Relaxed surfaces of Zn2CdMgTe4 (I-4)

Miller indices refer to the conventional cell with roughly a = 6.3 Å, c = 12.6 Å. A slab's termination, or an adsorbate's site, needn't be the most stable one. Unless it was free, the lattice is the bulk crystal's, which may come from another functional.

A (103) slab (6 Cd, 6 Mg, 24 Te and 12 Zn atoms), relaxed in r2SCAN with the first 18 atoms held:
48
Lattice="11.8144 0 0 3.4012 12.2134 0 0 0 24.8311" pbc="T T F"
Cd 10.024 0.499 10.674
Cd 11.725 6.605 10.674
Te 0.799 1.564 11.114
Te 2.5 7.671 11.114
Mg 4.117 5.434 11.545
Mg 5.817 11.541 11.545
Te 5.04 0.222 11.89
Te 6.741 6.329 11.89
Zn 8.323 4.262 12.416
Zn 10.024 10.369 12.416
Te 10.809 5.074 12.876
Te 12.51 11.18 12.876
Zn 12.53 3.091 13.286
Zn 14.23 9.198 13.286
Te 3.13 4.083 13.782
Te 4.831 10.19 13.782
Cd 4.922 1.919 14.157
Cd 6.623 8.026 14.157
Te 7.643 6.435 7.355
Te 6.023 0.421 7.467
Cd 7.406 11.092 8.153
Te 13.613 11.276 8.185
Te 11.933 5.072 8.307
Mg 9.225 4.633 8.506
Mg 10.992 10.66 8.599
Te 4.168 3.867 9.242
Zn 3.067 9.477 9.377
Zn 1.666 3.408 9.47
Te 5.694 9.586 9.519
Zn 7.543 7.453 9.63
Zn 5.712 1.839 9.81
Te 8.233 2.678 10.273
Te 9.895 8.799 10.288
Te 7.499 3.026 14.601
Te 9.279 9.052 14.591
Mg 9.274 0.882 15.029
Mg 10.711 6.594 15.216
Zn 1.748 0.056 15.327
Te 13.449 7.548 15.255
Te 11.807 1.885 15.533
Zn 3.768 5.924 15.451
Zn 9.263 11.131 16.14
Zn 7.803 5.031 16.32
Te 3.978 0.597 16.495
Te 5.836 6.738 16.586
Cd 12.572 9.667 16.61
Te 11.447 11.924 17.362
Te 9.925 5.538 17.519

A (101) slab (6 Cd, 6 Mg, 24 Te and 12 Zn atoms), relaxed in r2SCAN with the first 22 atoms held:
48
Lattice="7.695 0 0 -2.473 11.5527 0 0 0 31.3435" pbc="T T F"
Mg 3.848 1.739 12.146
Mg -1.236 7.516 12.146
Te 2.655 4.167 12.844
Te 5.266 9.943 12.844
Cd 0 3.478 13.56
Cd 2.611 9.255 13.56
Te 3.75 0.065 14.381
Te 6.361 5.841 14.381
Zn 3.848 5.217 14.974
Zn -1.236 10.994 14.974
Te -0.084 1.628 15.705
Te 2.527 7.404 15.705
Zn 5.084 1.18 16.387
Zn 0 6.957 16.387
Te 3.847 3.458 16.965
Te -1.237 9.234 16.965
Mg 1.236 2.919 17.801
Mg 3.848 8.696 17.801
Te 0.044 5.347 18.499
Te 2.655 11.124 18.499
Cd 5.084 4.659 19.215
Cd 0 10.435 19.215
Te 5.584 2.701 6.981
Cd 3.22 2.852 8.225
Te 1.362 4.867 8.532
Te 3.859 10.771 8.49
Zn 6.764 3.685 8.988
Cd 4.589 8.282 9.047
Zn 1.718 10.234 9.841
Te 2.464 0.585 9.978
Te 5.251 5.964 10.14
Zn 7.637 0.032 10.725
Zn 2.606 5.666 10.661
Te 6.464 2.316 11.314
Te 1.401 8.072 11.272
Te 1.179 1.262 20.012
Te 3.708 7.028 20.022
Zn 6.334 0.595 20.574
Zn 1.224 6.238 20.732
Te -0.13 8.587 21.416
Te 5.455 2.959 21.474
Zn 4.959 8.708 21.544
Mg 0.393 2.327 22.57
Zn 3.274 2.982 22.818
Mg 1.06 10.704 22.788
Te 3.84 10.655 22.772
Te 1.499 4.869 22.914
Te 2.3 1.073 24.257
